Relaxed structures from a DFT study of CH3CH2CH2CH adsorbed on Ir(211)

They can include metastable forms and reference structures, such as a clean host or a free molecule. Learned potentials proposed many of the starting structures, and made any amorphous part.

A slab (C4H8Ir72), relaxed in rev-vdW-DF2 with the first 36 atoms held:
84
Lattice="10.5678 0 0 -2.1136 10.3543 0 0 0 27.5" pbc="T T F"
Ir 9.511 0.863 6
Ir 7.397 2.589 6
Ir 5.284 4.314 6
Ir 3.17 6.04 6
Ir 1.057 7.766 6
Ir -1.057 9.492 6
Ir 3.523 0 6.788
Ir 1.409 1.726 6.788
Ir -0.705 3.451 6.788
Ir 7.75 5.177 6.788
Ir 5.636 6.903 6.788
Ir 3.523 8.629 6.788
Ir 5.988 0.863 7.575
Ir 3.875 2.589 7.575
Ir 1.761 4.314 7.575
Ir -0.352 6.04 7.575
Ir 8.102 7.766 7.575
Ir 5.988 9.492 7.575
Ir 0 0 8.363
Ir 8.454 1.726 8.363
Ir 6.341 3.451 8.363
Ir 4.227 5.177 8.363
Ir 2.114 6.903 8.363
Ir 0 8.629 8.363
Ir 2.466 0.863 9.151
Ir 0.352 2.589 9.151
Ir 8.806 4.314 9.151
Ir 6.693 6.04 9.151
Ir 4.579 7.766 9.151
Ir 2.466 9.492 9.151
Ir 7.045 0 9.938
Ir 4.932 1.726 9.938
Ir 2.818 3.451 9.938
Ir 0.705 5.177 9.938
Ir -1.409 6.903 9.938
Ir 7.045 8.629 9.938
Ir 9.495 0.843 10.719
Ir 7.382 2.57 10.721
Ir 5.269 4.294 10.716
Ir 3.16 6.02 10.716
Ir 1.04 7.748 10.718
Ir -1.074 9.477 10.716
Ir 1.387 1.704 11.457
Ir 9.847 3.424 11.456
Ir 7.727 5.156 11.455
Ir 5.618 6.876 11.458
Ir 3.501 8.598 11.46
Ir 1.383 10.328 11.46
Ir 5.993 0.867 12.255
Ir 3.874 2.598 12.26
Ir 1.77 4.329 12.255
Ir -0.346 6.047 12.26
Ir 8.113 7.778 12.251
Ir 5.997 9.493 12.261
Ir 0.002 0.004 13.144
Ir 4.231 5.179 13.139
Ir 2.114 6.897 13.127
Ir -0.006 8.63 13.132
Ir 8.456 1.723 13.153
Ir 6.339 3.453 13.156
Ir 2.457 0.85 13.781
Ir 0.341 2.587 13.783
Ir 8.775 4.276 13.762
Ir 6.692 6.027 13.782
Ir 4.57 7.755 13.783
Ir 2.461 9.484 13.781
Ir 4.872 1.657 14.501
Ir 2.758 3.38 14.5
Ir 6.994 8.547 14.499
Ir 4.876 10.281 14.502
Ir 0.618 5.132 14.572
Ir 9.119 6.815 14.572
C -0.161 6.283 16.108
H 1.185 7.984 16.085
H 2.6 5.266 16.583
H 3.435 6.83 16.581
H -0.688 5.619 16.821
C 0.653 7.348 16.814
C 2.881 6.126 17.225
H -0.061 8.009 17.342
C 1.654 6.786 17.842
H 3.569 5.749 17.996
H 1.132 6.074 18.506
H 1.978 7.624 18.482

A slab (C4H8Ir72), relaxed in rev-vdW-DF2 with the first 36 atoms held:
84
Lattice="10.5678 0 0 -2.1136 10.3543 0 0 0 27.5" pbc="T T F"
Ir 9.511 0.863 6
Ir 7.397 2.589 6
Ir 5.284 4.314 6
Ir 3.17 6.04 6
Ir 1.057 7.766 6
Ir -1.057 9.492 6
Ir 3.523 0 6.788
Ir 1.409 1.726 6.788
Ir -0.705 3.451 6.788
Ir 7.75 5.177 6.788
Ir 5.636 6.903 6.788
Ir 3.523 8.629 6.788
Ir 5.988 0.863 7.575
Ir 3.875 2.589 7.575
Ir 1.761 4.314 7.575
Ir -0.352 6.04 7.575
Ir 8.102 7.766 7.575
Ir 5.988 9.492 7.575
Ir 0 0 8.363
Ir 8.454 1.726 8.363
Ir 6.341 3.451 8.363
Ir 4.227 5.177 8.363
Ir 2.114 6.903 8.363
Ir 0 8.629 8.363
Ir 2.466 0.863 9.151
Ir 0.352 2.589 9.151
Ir 8.806 4.314 9.151
Ir 6.693 6.04 9.151
Ir 4.579 7.766 9.151
Ir 2.466 9.492 9.151
Ir 7.045 0 9.938
Ir 4.932 1.726 9.938
Ir 2.818 3.451 9.938
Ir 0.705 5.177 9.938
Ir -1.409 6.903 9.938
Ir 7.045 8.629 9.938
Ir 9.496 0.844 10.718
Ir 7.38 2.575 10.716
Ir 5.268 4.295 10.718
Ir 3.155 6.021 10.722
Ir 1.041 7.746 10.718
Ir -1.067 9.471 10.715
Ir 1.388 1.695 11.46
Ir 9.837 3.425 11.46
Ir 7.727 5.155 11.457
Ir 5.62 6.875 11.455
Ir 3.499 8.607 11.456
Ir 1.391 10.328 11.457
Ir 6.001 0.875 12.254
Ir 3.883 2.591 12.26
Ir 1.765 4.32 12.256
Ir -0.352 6.049 12.261
Ir 8.11 7.78 12.255
Ir 5.995 9.498 12.258
Ir 8.448 1.727 13.128
Ir 6.342 3.455 13.145
Ir 0.001 8.63 13.144
Ir -2.112 10.348 13.125
Ir 4.229 5.175 13.155
Ir 2.111 6.904 13.154
Ir 2.457 0.851 13.781
Ir 0.346 2.583 13.78
Ir 8.797 4.302 13.781
Ir 6.68 6.035 13.784
Ir 4.549 7.729 13.761
Ir 2.462 9.479 13.783
Ir 4.877 1.648 14.499
Ir 2.763 3.378 14.501
Ir 0.642 5.109 14.502
Ir 9.091 6.834 14.501
Ir 6.963 8.575 14.573
Ir 4.896 10.262 14.561
H 9.916 0.916 15.952
C 6.229 9.794 16.083
H 7.798 2.114 16.542
C 9.221 0.501 16.704
H 5.683 9.192 16.835
H -0.551 3.137 17.157
C 8.428 1.661 17.329
H 9.847 0.024 17.483
C 9.349 2.719 17.929
H 7.736 1.268 18.094
H 8.773 3.551 18.359
H 9.982 2.297 18.725

A slab (C4H8Ir72), relaxed in rev-vdW-DF2 with the first 36 atoms held:
84
Lattice="10.5678 0 0 -2.1136 10.3543 0 0 0 27.5" pbc="T T F"
Ir 9.511 0.863 6
Ir 7.397 2.589 6
Ir 5.284 4.314 6
Ir 3.17 6.04 6
Ir 1.057 7.766 6
Ir -1.057 9.492 6
Ir 3.523 0 6.788
Ir 1.409 1.726 6.788
Ir -0.705 3.451 6.788
Ir 7.75 5.177 6.788
Ir 5.636 6.903 6.788
Ir 3.523 8.629 6.788
Ir 5.988 0.863 7.575
Ir 3.875 2.589 7.575
Ir 1.761 4.314 7.575
Ir -0.352 6.04 7.575
Ir 8.102 7.766 7.575
Ir 5.988 9.492 7.575
Ir 0 0 8.363
Ir 8.454 1.726 8.363
Ir 6.341 3.451 8.363
Ir 4.227 5.177 8.363
Ir 2.114 6.903 8.363
Ir 0 8.629 8.363
Ir 2.466 0.863 9.151
Ir 0.352 2.589 9.151
Ir 8.806 4.314 9.151
Ir 6.693 6.04 9.151
Ir 4.579 7.766 9.151
Ir 2.466 9.492 9.151
Ir 7.045 0 9.938
Ir 4.932 1.726 9.938
Ir 2.818 3.451 9.938
Ir 0.705 5.177 9.938
Ir -1.409 6.903 9.938
Ir 7.045 8.629 9.938
Ir 9.496 0.844 10.719
Ir 7.38 2.575 10.716
Ir 5.268 4.295 10.718
Ir 3.155 6.021 10.722
Ir 1.04 7.746 10.718
Ir -1.067 9.471 10.716
Ir 1.388 1.695 11.46
Ir 9.837 3.425 11.46
Ir 7.727 5.155 11.458
Ir 5.62 6.876 11.455
Ir 3.499 8.607 11.456
Ir 1.391 10.328 11.457
Ir 6 0.875 12.252
Ir 3.883 2.591 12.26
Ir 1.765 4.319 12.256
Ir -0.353 6.049 12.261
Ir 8.11 7.78 12.254
Ir 5.995 9.497 12.258
Ir 8.448 1.726 13.131
Ir 6.342 3.455 13.145
Ir 0.001 8.63 13.144
Ir -2.112 10.348 13.128
Ir 4.229 5.174 13.154
Ir 2.11 6.904 13.153
Ir 2.456 0.852 13.781
Ir 0.346 2.583 13.78
Ir 8.798 4.302 13.782
Ir 6.68 6.037 13.784
Ir 4.549 7.728 13.761
Ir 2.463 9.479 13.782
Ir 4.878 1.647 14.5
Ir 2.763 3.377 14.502
Ir 0.643 5.109 14.502
Ir 9.091 6.835 14.5
Ir 6.962 8.575 14.575
Ir 4.894 10.262 14.561
H 9.937 0.837 16.042
C 6.202 9.765 16.093
H 7.939 2.199 16.484
C 9.186 0.457 16.756
H 5.646 9.137 16.816
C 8.403 1.656 17.327
H 7.63 10.318 17.575
H 9.136 2.347 17.779
H 6.543 0.665 17.901
C 7.338 1.279 18.352
H 6.861 2.177 18.77
H 7.771 0.709 19.189

A slab (C4H8Ir72), relaxed in rev-vdW-DF2 with the first 36 atoms held:
84
Lattice="10.5678 0 0 -2.1136 10.3543 0 0 0 27.5" pbc="T T F"
Ir 9.511 0.863 6
Ir 7.397 2.589 6
Ir 5.284 4.314 6
Ir 3.17 6.04 6
Ir 1.057 7.766 6
Ir -1.057 9.492 6
Ir 3.523 0 6.788
Ir 1.409 1.726 6.788
Ir -0.705 3.451 6.788
Ir 7.75 5.177 6.788
Ir 5.636 6.903 6.788
Ir 3.523 8.629 6.788
Ir 5.988 0.863 7.575
Ir 3.875 2.589 7.575
Ir 1.761 4.314 7.575
Ir -0.352 6.04 7.575
Ir 8.102 7.766 7.575
Ir 5.988 9.492 7.575
Ir 0 0 8.363
Ir 8.454 1.726 8.363
Ir 6.341 3.451 8.363
Ir 4.227 5.177 8.363
Ir 2.114 6.903 8.363
Ir 0 8.629 8.363
Ir 2.466 0.863 9.151
Ir 0.352 2.589 9.151
Ir 8.806 4.314 9.151
Ir 6.693 6.04 9.151
Ir 4.579 7.766 9.151
Ir 2.466 9.492 9.151
Ir 7.045 0 9.938
Ir 4.932 1.726 9.938
Ir 2.818 3.451 9.938
Ir 0.705 5.177 9.938
Ir -1.409 6.903 9.938
Ir 7.045 8.629 9.938
Ir 9.496 0.844 10.722
Ir 7.381 2.569 10.718
Ir 5.274 4.294 10.715
Ir 3.155 6.021 10.718
Ir 1.039 7.752 10.716
Ir -1.073 9.472 10.718
Ir 1.392 1.698 11.455
Ir 9.84 3.43 11.456
Ir 7.732 5.151 11.457
Ir 5.615 6.872 11.46
Ir 3.497 8.602 11.46
Ir 1.386 10.332 11.457
Ir 5.988 0.872 12.261
Ir 3.883 2.603 12.255
Ir 1.768 4.321 12.258
Ir -0.34 6.052 12.254
Ir 8.11 7.768 12.26
Ir 5.992 9.497 12.256
Ir 6.342 3.453 13.144
Ir 4.229 5.171 13.125
Ir 2.107 6.904 13.128
Ir 0.001 8.632 13.145
Ir 8.451 1.727 13.154
Ir -2.112 10.352 13.155
Ir 2.453 0.858 13.784
Ir 0.322 2.552 13.761
Ir 8.803 4.302 13.783
Ir 6.684 6.029 13.781
Ir 4.573 7.76 13.78
Ir 2.456 9.479 13.782
Ir 4.864 1.657 14.501
Ir 9.104 6.825 14.499
Ir 6.99 8.555 14.501
Ir 4.87 10.286 14.502
Ir 2.736 3.398 14.573
Ir 0.669 5.085 14.561
H 3.575 6.095 15.953
C 2.002 4.617 16.082
H 1.46 7.294 16.543
C 2.88 5.679 16.704
H 1.455 4.015 16.835
H 3.679 8.311 17.17
C 2.086 6.838 17.331
H 3.507 5.201 17.482
C 3.007 7.892 17.938
H 1.392 6.442 18.093
H 2.431 8.724 18.368
H 3.636 7.466 18.736

A slab (C4H8Ir72), relaxed in rev-vdW-DF2 with the first 36 atoms held:
84
Lattice="10.5678 0 0 -2.1136 10.3543 0 0 0 27.5" pbc="T T F"
Ir 9.511 0.863 6
Ir 7.397 2.589 6
Ir 5.284 4.314 6
Ir 3.17 6.04 6
Ir 1.057 7.766 6
Ir -1.057 9.492 6
Ir 3.523 0 6.788
Ir 1.409 1.726 6.788
Ir -0.705 3.451 6.788
Ir 7.75 5.177 6.788
Ir 5.636 6.903 6.788
Ir 3.523 8.629 6.788
Ir 5.988 0.863 7.575
Ir 3.875 2.589 7.575
Ir 1.761 4.314 7.575
Ir -0.352 6.04 7.575
Ir 8.102 7.766 7.575
Ir 5.988 9.492 7.575
Ir 0 0 8.363
Ir 8.454 1.726 8.363
Ir 6.341 3.451 8.363
Ir 4.227 5.177 8.363
Ir 2.114 6.903 8.363
Ir 0 8.629 8.363
Ir 2.466 0.863 9.151
Ir 0.352 2.589 9.151
Ir 8.806 4.314 9.151
Ir 6.693 6.04 9.151
Ir 4.579 7.766 9.151
Ir 2.466 9.492 9.151
Ir 7.045 0 9.938
Ir 4.932 1.726 9.938
Ir 2.818 3.451 9.938
Ir 0.705 5.177 9.938
Ir -1.409 6.903 9.938
Ir 7.045 8.629 9.938
Ir 9.495 0.843 10.718
Ir 7.382 2.57 10.722
Ir 5.268 4.295 10.718
Ir 3.16 6.02 10.716
Ir 1.041 7.747 10.719
Ir -1.074 9.477 10.716
Ir 1.387 1.703 11.457
Ir 9.847 3.424 11.456
Ir 7.726 5.156 11.455
Ir 5.619 6.876 11.458
Ir 3.502 8.598 11.46
Ir 1.383 10.327 11.46
Ir 5.993 0.868 12.256
Ir 3.875 2.597 12.26
Ir 1.771 4.328 12.252
Ir -0.348 6.048 12.258
Ir 8.114 7.777 12.254
Ir 5.997 9.493 12.261
Ir 0.002 0.002 13.144
Ir 4.231 5.179 13.145
Ir 2.115 6.897 13.13
Ir -0.006 8.629 13.128
Ir 8.456 1.723 13.153
Ir 6.338 3.452 13.154
Ir 2.457 0.852 13.781
Ir 0.341 2.584 13.782
Ir 8.776 4.277 13.761
Ir 6.693 6.027 13.784
Ir 4.569 7.755 13.782
Ir 2.461 9.485 13.78
Ir 4.87 1.657 14.502
Ir 2.752 3.383 14.499
Ir 6.992 8.548 14.5
Ir 4.877 10.28 14.502
Ir 0.622 5.122 14.56
Ir 9.123 6.811 14.575
H 0.936 8.186 16.044
C -0.126 6.306 16.093
H 2.685 6.515 16.471
H -0.627 5.635 16.816
C 0.723 7.37 16.755
C 2.06 6.85 17.318
H 0.129 7.811 17.58
H 2.585 7.706 17.774
H 1.481 4.819 17.879
C 1.917 5.721 18.335
H 2.897 5.439 18.747
H 1.272 6.02 19.177
